Relaxed structures from a DFT study of the etch step (*Ge)2(*GeH)GeH + HF(g) + NH3(g) → (*Ge)2(*GeH)GeF + H2(g) + NH3(g) (HF replacing H, with NH3 as the proton's relay) on Ge(100)-(2×1), with one H on each dimer atom

They can include metastable forms, forms that only their symmetry keeps from distorting, and reference structures, such as a clean host or a free molecule. Many lattices were held, and may come from another functional. Learned potentials proposed many of the starting structures, and made any amorphous part.

A slab (1 F, 56 Ge, 28 H and 1 N atoms), relaxed in r2SCAN+rVV10 with the first 32 atoms held:
86
Lattice="11.3135 0 0 0 11.3135 0 0 0 27.5" pbc="T T F"
H 3.677 0.849 6.007
H 9.331 0.846 6
H 4.808 1.98 6.007
H 10.467 1.982 6
H 0.846 3.674 6
H 6.505 3.677 6.007
H 1.982 4.811 6
H 7.637 4.808 6.007
H 3.674 6.503 6
H 9.334 6.505 6.007
H 4.811 7.639 6
H 10.465 7.637 6.007
H 0.849 9.334 6.007
H 6.503 9.331 6
H 1.98 10.465 6.007
H 7.639 10.467 6
Ge 2.828 0 6.937
Ge 8.485 0 6.937
Ge 0 2.828 6.937
Ge 5.657 2.828 6.937
Ge 2.828 5.657 6.937
Ge 8.485 5.657 6.937
Ge 0 8.485 6.937
Ge 5.657 8.485 6.937
Ge 1.414 1.414 8.352
Ge 7.071 1.414 8.352
Ge 4.243 4.243 8.352
Ge 9.899 4.243 8.352
Ge 1.414 7.071 8.352
Ge 7.071 7.071 8.352
Ge 4.243 9.899 8.352
Ge 9.899 9.899 8.352
Ge 11.291 0.02 9.763
Ge 2.81 2.848 9.765
Ge 8.504 2.805 9.766
Ge 0.029 5.631 9.76
Ge 5.633 5.677 9.764
Ge 2.852 8.457 9.76
Ge 8.463 8.508 9.764
Ge 5.679 11.294 9.763
Ge 4.244 1.413 11.102
Ge 7.064 4.238 11.1
Ge 9.905 7.068 11.085
Ge 1.414 9.892 11.087
Ge 9.895 1.409 11.263
Ge 1.417 4.24 11.265
Ge 4.24 7.066 11.264
Ge 7.068 9.901 11.263
Ge 8.495 5.652 12.447
Ge 5.651 2.83 12.484
Ge 11.309 8.486 12.459
Ge 2.829 11.3 12.454
Ge 8.475 0.005 12.737
Ge 11.311 2.824 12.718
Ge 2.83 5.653 12.735
Ge 5.652 8.487 12.72
Ge 1.495 1.328 14
Ge 9.813 4.313 14.016
Ge 7.154 6.987 13.993
Ge 1.33 7.152 14.02
Ge 9.977 9.818 14.025
Ge 4.167 9.984 14.025
Ge 6.982 1.5 14.053
Ge 4.32 4.166 14.058
Ge 5.118 0.526 15.313
Ge 3.342 2.276 15.286
Ge 7.961 3.365 15.309
Ge 6.211 5.141 15.284
Ge 10.777 6.182 15.274
Ge 9.006 7.95 15.276
Ge 2.298 9.017 15.279
Ge 0.53 10.788 15.279
H 2.865 2.617 16.717
H 5.881 5.626 16.706
H 11.163 5.805 16.728
H 8.616 8.318 16.729
H 2.676 8.632 16.734
H 0.157 11.175 16.731
H 5.479 0.118 16.756
H 8.372 3.008 16.751
F 5.551 2.956 17.498
H 3.376 5.033 17.522
H 4.903 3.622 17.851
N 3.873 4.677 18.334
H 4.312 5.471 18.789
H 3.179 4.296 18.968

A slab (1 F, 56 Ge, 28 H and 1 N atoms), relaxed in r2SCAN+rVV10 with the first 32 atoms held:
86
Lattice="11.3135 0 0 0 11.3135 0 0 0 27.5" pbc="T T F"
H 3.677 0.849 6.007
H 9.331 0.846 6
H 4.808 1.98 6.007
H 10.467 1.982 6
H 0.846 3.674 6
H 6.505 3.677 6.007
H 1.982 4.811 6
H 7.637 4.808 6.007
H 3.674 6.503 6
H 9.334 6.505 6.007
H 4.811 7.639 6
H 10.465 7.637 6.007
H 0.849 9.334 6.007
H 6.503 9.331 6
H 1.98 10.465 6.007
H 7.639 10.467 6
Ge 2.828 0 6.937
Ge 8.485 0 6.937
Ge 0 2.828 6.937
Ge 5.657 2.828 6.937
Ge 2.828 5.657 6.937
Ge 8.485 5.657 6.937
Ge 0 8.485 6.937
Ge 5.657 8.485 6.937
Ge 1.414 1.414 8.352
Ge 7.071 1.414 8.352
Ge 4.243 4.243 8.352
Ge 9.899 4.243 8.352
Ge 1.414 7.071 8.352
Ge 7.071 7.071 8.352
Ge 4.243 9.899 8.352
Ge 9.899 9.899 8.352
Ge 11.293 0.021 9.763
Ge 8.505 2.808 9.767
Ge 2.809 2.851 9.764
Ge 0.022 5.635 9.761
Ge 5.632 5.681 9.763
Ge 2.849 8.464 9.766
Ge 8.466 8.503 9.764
Ge 5.679 11.293 9.759
Ge 4.246 1.415 11.095
Ge 7.064 4.243 11.098
Ge 9.907 7.073 11.097
Ge 1.414 9.899 11.097
Ge 9.903 1.414 11.264
Ge 1.418 4.249 11.258
Ge 4.238 7.066 11.268
Ge 7.071 9.901 11.255
Ge 5.65 2.832 12.473
Ge 8.487 5.656 12.459
Ge 0.016 8.474 12.471
Ge 2.833 11.312 12.46
Ge 0.013 2.83 12.719
Ge 2.82 5.661 12.739
Ge 5.653 8.491 12.719
Ge 8.489 11.305 12.719
Ge 1.497 1.33 14.018
Ge 6.995 1.479 14.012
Ge 4.285 4.154 14.042
Ge 9.836 4.324 14.012
Ge 7.167 7.024 14.016
Ge 9.985 9.816 14.013
Ge 4.162 9.978 14.023
Ge 1.343 7.146 14.055
Ge 6.231 5.091 15.195
Ge 5.139 0.517 15.287
Ge 3.364 2.268 15.294
Ge 7.996 3.321 15.268
Ge 10.78 6.187 15.292
Ge 9.027 7.963 15.293
Ge 2.292 9.03 15.29
Ge 0.523 10.79 15.28
H 5.519 0.139 16.738
H 8.335 2.983 16.737
N 2.826 5.668 16.716
H 11.124 5.799 16.75
H 8.638 8.348 16.737
H 0.14 11.178 16.728
H 2.983 2.611 16.754
H 2.667 8.7 16.754
F 5.839 5.509 16.888
H 5.486 8.691 16.881
H 3.798 5.698 17.02
H 5.653 7.969 16.98
H 2.435 4.807 17.085
H 2.346 6.427 17.188

A slab (1 F, 56 Ge, 28 H and 1 N atoms), relaxed in r2SCAN+rVV10 with the first 32 atoms held:
86
Lattice="11.3135 0 0 0 11.3135 0 0 0 27.5" pbc="T T F"
H 3.677 0.849 6.007
H 9.331 0.846 6
H 4.808 1.98 6.007
H 10.467 1.982 6
H 0.846 3.674 6
H 6.505 3.677 6.007
H 1.982 4.811 6
H 7.637 4.808 6.007
H 3.674 6.503 6
H 9.334 6.505 6.007
H 4.811 7.639 6
H 10.465 7.637 6.007
H 0.849 9.334 6.007
H 6.503 9.331 6
H 1.98 10.465 6.007
H 7.639 10.467 6
Ge 2.828 0 6.937
Ge 8.485 0 6.937
Ge 0 2.828 6.937
Ge 5.657 2.828 6.937
Ge 2.828 5.657 6.937
Ge 8.485 5.657 6.937
Ge 0 8.485 6.937
Ge 5.657 8.485 6.937
Ge 1.414 1.414 8.352
Ge 7.071 1.414 8.352
Ge 4.243 4.243 8.352
Ge 9.899 4.243 8.352
Ge 1.414 7.071 8.352
Ge 7.071 7.071 8.352
Ge 4.243 9.899 8.352
Ge 9.899 9.899 8.352
Ge 11.291 0.022 9.759
Ge 8.506 2.808 9.762
Ge 2.809 2.851 9.763
Ge 0.026 5.634 9.762
Ge 5.63 5.682 9.765
Ge 2.85 8.461 9.767
Ge 8.461 8.504 9.763
Ge 5.68 11.285 9.761
Ge 4.241 1.405 11.089
Ge 7.067 4.242 11.093
Ge 9.897 7.064 11.091
Ge 1.41 9.898 11.094
Ge 9.899 1.412 11.256
Ge 1.431 4.256 11.263
Ge 4.24 7.069 11.274
Ge 7.054 9.879 11.264
Ge 5.658 2.816 12.456
Ge 8.48 5.657 12.463
Ge 11.305 8.484 12.458
Ge 2.831 11.307 12.462
Ge 0.012 2.839 12.7
Ge 8.473 11.3 12.7
Ge 2.839 5.662 12.755
Ge 5.645 8.472 12.756
Ge 1.486 1.344 13.997
Ge 6.997 1.475 14.001
Ge 4.354 4.158 14.032
Ge 9.828 4.31 13.999
Ge 7.146 6.968 14.042
Ge 1.334 7.178 14.031
Ge 9.964 9.826 14.001
Ge 4.144 9.973 14.042
Ge 5.137 0.519 15.281
Ge 3.365 2.283 15.26
Ge 7.991 3.313 15.261
Ge 6.238 5.078 15.302
Ge 10.765 6.195 15.256
Ge 9.003 7.968 15.278
Ge 2.256 9.061 15.301
Ge 0.493 10.819 15.257
F 4.281 7.111 15.651
H 3.727 6.561 16.315
H 5.515 0.164 16.739
H 2.98 2.657 16.724
H 8.4 2.906 16.699
H 11.14 5.809 16.72
H 8.65 8.343 16.738
H 0.087 11.229 16.695
H 5.93 5.368 16.782
H 2.543 8.757 16.789
H 3.124 4.766 17.15
H 1.923 5.877 17.062
N 2.918 5.758 17.241
H 3.091 6.025 18.205

A slab (1 F, 56 Ge, 28 H and 1 N atoms), relaxed in r2SCAN+rVV10 with the first 32 atoms held:
86
Lattice="11.3135 0 0 0 11.3135 0 0 0 27.5" pbc="T T F"
H 3.677 0.849 6.007
H 9.331 0.846 6
H 4.808 1.98 6.007
H 10.467 1.982 6
H 0.846 3.674 6
H 6.505 3.677 6.007
H 1.982 4.811 6
H 7.637 4.808 6.007
H 3.674 6.503 6
H 9.334 6.505 6.007
H 4.811 7.639 6
H 10.465 7.637 6.007
H 0.849 9.334 6.007
H 6.503 9.331 6
H 1.98 10.465 6.007
H 7.639 10.467 6
Ge 2.828 0 6.937
Ge 8.485 0 6.937
Ge 0 2.828 6.937
Ge 5.657 2.828 6.937
Ge 2.828 5.657 6.937
Ge 8.485 5.657 6.937
Ge 0 8.485 6.937
Ge 5.657 8.485 6.937
Ge 1.414 1.414 8.352
Ge 7.071 1.414 8.352
Ge 4.243 4.243 8.352
Ge 9.899 4.243 8.352
Ge 1.414 7.071 8.352
Ge 7.071 7.071 8.352
Ge 4.243 9.899 8.352
Ge 9.899 9.899 8.352
Ge 11.29 0.023 9.761
Ge 2.808 2.849 9.763
Ge 8.507 2.807 9.765
Ge 0.025 5.632 9.761
Ge 5.634 5.68 9.763
Ge 2.851 8.464 9.765
Ge 8.464 8.505 9.766
Ge 5.682 11.286 9.761
Ge 4.243 1.407 11.09
Ge 7.071 4.245 11.096
Ge 9.902 7.065 11.094
Ge 1.413 9.902 11.093
Ge 9.901 1.414 11.264
Ge 1.417 4.242 11.263
Ge 4.248 7.075 11.265
Ge 7.068 9.893 11.266
Ge 5.658 2.821 12.455
Ge 8.482 5.661 12.468
Ge 0.002 8.482 12.459
Ge 2.835 11.305 12.462
Ge 0.005 2.825 12.726
Ge 2.832 5.66 12.724
Ge 5.655 8.486 12.742
Ge 8.484 11.309 12.724
Ge 1.497 1.327 14.016
Ge 6.983 1.483 14.02
Ge 4.322 4.156 14.011
Ge 9.821 4.318 14.016
Ge 7.149 6.994 14.039
Ge 1.339 7.154 14.022
Ge 9.984 9.819 14.019
Ge 4.162 9.977 14.036
Ge 5.123 0.524 15.292
Ge 3.359 2.296 15.277
Ge 7.956 3.347 15.272
Ge 6.19 5.114 15.267
Ge 10.793 6.177 15.28
Ge 9.029 7.949 15.279
Ge 2.304 9.014 15.292
Ge 0.533 10.779 15.284
F 5.592 8.517 16.26
H 5.503 0.17 16.748
H 2.972 2.691 16.724
H 8.333 2.975 16.729
H 5.804 5.45 16.724
H 11.17 5.799 16.735
H 8.691 8.344 16.741
H 2.66 8.634 16.747
H 0.141 11.169 16.731
H 5.891 8.188 17.151
H 7.368 7.361 18.355
N 6.401 7.639 18.491
H 5.879 6.815 18.767
H 6.373 8.305 19.255

A slab (1 F, 56 Ge, 28 H and 1 N atoms), relaxed in r2SCAN+rVV10 with the first 32 atoms held:
86
Lattice="11.3135 0 0 0 11.3135 0 0 0 27.5" pbc="T T F"
H 3.677 0.849 6.007
H 9.331 0.846 6
H 4.808 1.98 6.007
H 10.467 1.982 6
H 0.846 3.674 6
H 6.505 3.677 6.007
H 1.982 4.811 6
H 7.637 4.808 6.007
H 3.674 6.503 6
H 9.334 6.505 6.007
H 4.811 7.639 6
H 10.465 7.637 6.007
H 0.849 9.334 6.007
H 6.503 9.331 6
H 1.98 10.465 6.007
H 7.639 10.467 6
Ge 2.828 0 6.937
Ge 8.485 0 6.937
Ge 0 2.828 6.937
Ge 5.657 2.828 6.937
Ge 2.828 5.657 6.937
Ge 8.485 5.657 6.937
Ge 0 8.485 6.937
Ge 5.657 8.485 6.937
Ge 1.414 1.414 8.352
Ge 7.071 1.414 8.352
Ge 4.243 4.243 8.352
Ge 9.899 4.243 8.352
Ge 1.414 7.071 8.352
Ge 7.071 7.071 8.352
Ge 4.243 9.899 8.352
Ge 9.899 9.899 8.352
Ge 11.29 0.026 9.761
Ge 8.506 2.81 9.767
Ge 2.803 2.852 9.762
Ge 0.021 5.633 9.763
Ge 5.634 5.68 9.763
Ge 2.851 8.464 9.766
Ge 8.463 8.504 9.765
Ge 5.679 11.288 9.76
Ge 4.238 1.41 11.085
Ge 7.07 4.247 11.1
Ge 9.897 7.067 11.097
Ge 1.409 9.901 11.092
Ge 9.899 1.417 11.265
Ge 1.412 4.243 11.264
Ge 4.244 7.069 11.266
Ge 7.069 9.896 11.263
Ge 5.648 2.826 12.45
Ge 2.824 0.001 12.459
Ge 8.483 5.66 12.477
Ge 11.31 8.486 12.457
Ge 11.307 2.835 12.734
Ge 2.823 5.659 12.724
Ge 5.661 8.478 12.735
Ge 8.486 11.311 12.72
Ge 1.491 1.334 14.024
Ge 6.989 1.495 14.002
Ge 4.323 4.163 14.011
Ge 9.822 4.337 14.044
Ge 7.163 6.997 14.048
Ge 1.321 7.147 14.018
Ge 9.973 9.814 14.017
Ge 4.157 9.977 14.017
Ge 5.131 0.529 15.271
Ge 3.362 2.299 15.277
Ge 7.952 3.348 15.278
Ge 6.183 5.119 15.28
Ge 10.786 6.198 15.315
Ge 9.024 7.967 15.315
Ge 2.292 9.011 15.277
Ge 0.523 10.782 15.278
H 5.518 0.157 16.725
H 2.995 2.68 16.734
H 8.323 2.903 16.714
H 5.744 5.486 16.712
H 11.225 5.821 16.743
H 8.649 8.399 16.746
H 2.674 8.633 16.729
H 0.143 11.162 16.731
F 8.528 5.699 17.526
H 7.985 5.112 18.111
H 6.396 3.769 18.376
N 7.111 4.163 18.98
H 7.645 3.391 19.363
H 6.64 4.629 19.748

A slab (1 F, 56 Ge, 28 H and 1 N atoms), relaxed in r2SCAN+rVV10 with the first 32 atoms held:
86
Lattice="11.3135 0 0 0 11.3135 0 0 0 27.5" pbc="T T F"
H 3.677 0.849 6.007
H 9.331 0.846 6
H 4.808 1.98 6.007
H 10.467 1.982 6
H 0.846 3.674 6
H 6.505 3.677 6.007
H 1.982 4.811 6
H 7.637 4.808 6.007
H 3.674 6.503 6
H 9.334 6.505 6.007
H 4.811 7.639 6
H 10.465 7.637 6.007
H 0.849 9.334 6.007
H 6.503 9.331 6
H 1.98 10.465 6.007
H 7.639 10.467 6
Ge 2.828 0 6.937
Ge 8.485 0 6.937
Ge 0 2.828 6.937
Ge 5.657 2.828 6.937
Ge 2.828 5.657 6.937
Ge 8.485 5.657 6.937
Ge 0 8.485 6.937
Ge 5.657 8.485 6.937
Ge 1.414 1.414 8.352
Ge 7.071 1.414 8.352
Ge 4.243 4.243 8.352
Ge 9.899 4.243 8.352
Ge 1.414 7.071 8.352
Ge 7.071 7.071 8.352
Ge 4.243 9.899 8.352
Ge 9.899 9.899 8.352
Ge 11.292 0.024 9.763
Ge 8.507 2.81 9.765
Ge 2.803 2.852 9.763
Ge 0.019 5.634 9.764
Ge 5.636 5.68 9.763
Ge 2.855 8.463 9.761
Ge 8.465 8.505 9.766
Ge 5.679 11.288 9.762
Ge 4.242 1.412 11.087
Ge 7.074 4.248 11.1
Ge 9.898 7.069 11.102
Ge 1.418 9.9 11.087
Ge 9.901 1.418 11.263
Ge 1.409 4.244 11.264
Ge 4.247 7.073 11.263
Ge 7.074 9.9 11.264
Ge 5.659 2.821 12.449
Ge 2.826 0.004 12.459
Ge 8.485 5.659 12.485
Ge 0.011 8.485 12.454
Ge 8.487 0.003 12.722
Ge 11.305 2.835 12.737
Ge 2.828 5.659 12.717
Ge 5.663 8.484 12.734
Ge 1.495 1.336 14.024
Ge 6.998 1.501 14.018
Ge 4.327 4.161 13.994
Ge 1.333 7.147 14.021
Ge 9.987 9.819 14.001
Ge 4.162 9.984 14.018
Ge 9.815 4.328 14.053
Ge 7.152 6.994 14.057
Ge 5.129 0.536 15.275
Ge 3.363 2.309 15.274
Ge 7.948 3.353 15.31
Ge 6.175 5.104 15.282
Ge 10.795 6.192 15.308
Ge 9.044 7.968 15.288
Ge 2.299 9.015 15.279
Ge 0.528 10.783 15.281
H 5.507 0.15 16.729
H 2.994 2.7 16.726
H 5.695 5.437 16.707
H 8.706 8.442 16.72
H 2.686 8.635 16.732
H 0.143 11.156 16.733
H 8.305 2.942 16.753
H 11.204 5.831 16.751
F 8.388 5.748 17.495
H 6.283 7.889 17.517
H 7.73 6.4 17.853
N 6.675 7.436 18.338
H 5.905 7.008 18.841
H 7.067 8.164 18.926
